Relaxed structures: Fddd TiGe2(111) on Fm-3m BaO(100)

4 cells of TiGe2(111) on 6 of BaO(100), with [2-1-1] along [011]; the film is strained by −1.3% and −4.6% in the plane and +2.2% along its normal. The learned potential PET-MAD placed the film on the substrate, for up to three pairs of terminations. DFT then relaxed up to 6 Å on each side of the interface, with the rest of the substrate held and the rest of the film rigid, and the same atoms of each slab alone.

The interface (42 Ba, 48 Ge, 42 O and 24 Ti atoms), relaxed in r2SCAN+rVV10:
156
Lattice="7.8013 0 0 0 11.702 0 0 0 43.2" pbc="T T F"
Ba -0.001 3.9 6.503
Ba 3.9 3.9 6.503
Ba -0.001 7.8 6.503
Ba 3.9 7.8 6.503
Ba -0.001 11.701 6.503
Ba 3.9 11.701 6.503
O 1.946 1.942 6.641
O 5.846 1.942 6.641
O 1.946 5.843 6.641
O 5.846 5.843 6.641
O 1.946 9.743 6.641
O 5.846 9.743 6.641
O 3.893 0.004 9.175
O 7.794 0.004 9.175
Ba 1.953 1.954 9.233
Ba 5.854 1.954 9.233
O 3.893 3.905 9.175
O 7.794 3.905 9.175
Ba 1.953 5.855 9.233
Ba 5.854 5.855 9.233
O 3.893 7.806 9.175
O 7.794 7.806 9.175
Ba 1.953 9.755 9.233
Ba 5.854 9.755 9.233
Ba 0 0 12.013
Ba 3.901 0 12.013
O 1.95 1.95 12.013
O 5.851 1.95 12.013
Ba 0 3.901 12.013
Ba 3.901 3.901 12.013
O 1.95 5.851 12.013
O 5.851 5.851 12.013
Ba 0 7.801 12.013
Ba 3.901 7.801 12.013
O 1.95 9.752 12.013
O 5.851 9.752 12.013
O 0 0 14.771
O 3.901 0 14.771
Ba 1.95 1.95 14.771
Ba 5.851 1.95 14.771
O 0 3.901 14.771
O 3.901 3.901 14.771
Ba 1.95 5.851 14.771
Ba 5.851 5.851 14.771
O 0 7.801 14.771
O 3.901 7.801 14.771
Ba 1.95 9.752 14.771
Ba 5.851 9.752 14.771
Ba 0 0 17.529
Ba 3.901 0 17.529
O 1.95 1.95 17.529
O 5.851 1.95 17.529
Ba 0 3.901 17.529
Ba 3.901 3.901 17.529
O 1.95 5.851 17.529
O 5.851 5.851 17.529
Ba 0 7.801 17.529
Ba 3.901 7.801 17.529
O 1.95 9.752 17.529
O 5.851 9.752 17.529
O 0.094 0.044 20.329
Ba 5.871 1.931 20.29
Ba 1.962 1.954 20.284
O 3.898 3.909 20.32
Ba 5.844 5.848 20.274
Ba 1.938 5.874 20.293
O 7.712 7.754 20.323
Ba 1.976 9.756 20.271
Ba 5.867 9.752 20.272
O 3.829 0.046 20.36
O 7.799 3.906 20.402
O 3.983 7.765 20.36
O 5.814 1.998 22.783
O 1.911 5.851 22.794
O 1.899 9.714 22.787
O 5.867 9.805 22.793
Ba 3.89 3.91 23.048
Ba 7.794 3.896 23.138
Ba 0.038 7.849 23.091
Ba 3.846 7.882 23.119
Ba 0.039 11.624 23.091
Ba 4.03 11.671 23.122
O 1.935 2.026 23.408
O 5.735 5.794 23.465
Ge 2.079 2.194 25.301
Ge 5.867 5.547 25.335
Ge 1.969 8.227 25.85
Ge 5.933 11.054 25.839
Ge 6.04 2.899 26.232
Ge 2.079 5.666 26.202
Ge 5.981 8.579 26.288
Ge 2.104 11.558 26.336
Ti 3.683 3.838 26.789
Ti 7.641 1.006 26.873
Ti 7.611 6.781 26.861
Ti 3.757 9.751 26.932
Ti 4.416 6.864 27.648
Ti 4.434 1.001 27.68
Ti 0.532 3.927 27.676
Ti 0.518 9.786 27.702
Ge 5.982 4.849 28.035
Ge 2.1 1.931 28.079
Ge 2.086 7.765 28.25
Ge 5.996 10.717 28.267
Ge 2.835 4.96 28.945
Ge 6.73 2.069 28.989
Ge 6.742 7.877 29.006
Ge 2.841 10.822 29.041
Ge 0.499 0.042 29.431
Ge 4.375 2.941 29.414
Ge 0.469 5.837 29.429
Ge 4.4 8.781 29.441
Ge 5.179 0.071 30.432
Ge 1.277 2.974 30.37
Ge 5.173 5.882 30.353
Ge 1.277 8.836 30.424
Ti 2.849 1.036 30.762
Ti 6.743 3.943 30.762
Ti 2.84 6.85 30.758
Ti 6.75 9.796 30.766
Ti 7.55 1.072 31.709
Ti 3.649 3.998 31.709
Ti 7.55 6.923 31.709
Ti 3.649 9.849 31.709
Ge 5.213 2.027 32.048
Ge 1.313 4.953 32.048
Ge 5.213 7.878 32.048
Ge 1.313 10.804 32.048
Ge 2.125 2.096 33.035
Ge 6.025 5.021 33.035
Ge 2.125 7.947 33.035
Ge 6.025 10.872 33.035
Ge 3.641 0.044 33.457
Ge 7.542 2.97 33.457
Ge 3.641 5.895 33.457
Ge 7.542 8.821 33.457
Ge 0.529 0.153 34.259
Ge 4.429 3.078 34.259
Ge 0.529 6.004 34.259
Ge 4.429 8.929 34.259
Ti 5.979 1.082 34.785
Ti 2.078 4.008 34.785
Ti 5.979 6.933 34.785
Ti 2.078 9.859 34.785
Ti 2.79 1.156 35.602
Ti 6.691 4.081 35.602
Ti 2.79 7.007 35.602
Ti 6.691 9.932 35.602
Ge 0.511 2.255 36.13
Ge 4.412 5.181 36.13
Ge 0.511 8.106 36.13
Ge 4.412 11.032 36.13
Ge 4.559 2.697 36.744
Ge 0.658 5.623 36.744
Ge 4.559 8.548 36.744
Ge 0.658 11.474 36.744

The strained slab of Fddd TiGe2(111) alone (48 Ge and 24 Ti atoms), relaxed in r2SCAN+rVV10:
72
Lattice="7.8013 0 0 0 11.702 0 0 0 25.6" pbc="T T F"
Ge 2.003 2.312 7.255
Ge 5.904 5.238 7.255
Ge 2.003 8.164 7.254
Ge 5.904 11.089 7.255
Ge 6.03 2.753 7.868
Ge 2.13 5.678 7.868
Ge 6.03 8.604 7.868
Ge 2.13 11.529 7.868
Ti 7.647 0.939 8.422
Ti 3.747 3.865 8.422
Ti 7.647 6.79 8.422
Ti 3.747 9.716 8.422
Ti 4.44 1.006 9.265
Ti 0.54 3.931 9.265
Ti 4.44 6.857 9.265
Ti 0.54 9.782 9.265
Ge 2.107 1.936 9.73
Ge 6.008 4.861 9.73
Ge 2.108 7.787 9.73
Ge 6.008 10.712 9.73
Ge 6.752 2.042 10.559
Ge 2.851 4.967 10.559
Ge 6.752 7.893 10.559
Ge 2.851 10.818 10.559
Ge 0.507 0.017 10.997
Ge 4.408 2.942 10.997
Ge 0.507 5.868 10.997
Ge 4.408 8.793 10.997
Ge 5.199 0.061 11.969
Ge 1.298 2.986 11.969
Ge 5.199 5.912 11.969
Ge 1.298 8.837 11.969
Ti 2.866 1.017 12.324
Ti 6.767 3.943 12.324
Ti 2.866 6.868 12.324
Ti 6.767 9.794 12.324
Ti 7.577 1.074 13.276
Ti 3.676 3.999 13.276
Ti 7.577 6.925 13.276
Ti 3.676 9.851 13.276
Ge 5.241 2.029 13.614
Ge 1.34 4.954 13.614
Ge 5.241 7.88 13.614
Ge 1.34 10.805 13.614
Ge 2.152 2.097 14.602
Ge 6.053 5.023 14.602
Ge 2.152 7.948 14.602
Ge 6.053 10.874 14.602
Ge 3.668 0.046 15.024
Ge 7.569 2.971 15.024
Ge 3.668 5.897 15.024
Ge 7.569 8.822 15.024
Ge 0.556 0.154 15.826
Ge 4.457 3.08 15.826
Ge 0.556 6.005 15.826
Ge 4.457 8.931 15.826
Ti 6.006 1.084 16.352
Ti 2.106 4.009 16.352
Ti 6.006 6.935 16.352
Ti 2.106 9.86 16.352
Ti 2.817 1.157 17.168
Ti 6.718 4.083 17.168
Ti 2.817 7.008 17.168
Ti 6.718 9.934 17.168
Ge 0.539 2.257 17.697
Ge 4.439 5.182 17.697
Ge 0.539 8.108 17.697
Ge 4.439 11.033 17.697
Ge 4.587 2.699 18.311
Ge 0.686 5.624 18.311
Ge 4.587 8.55 18.311
Ge 0.686 11.475 18.311
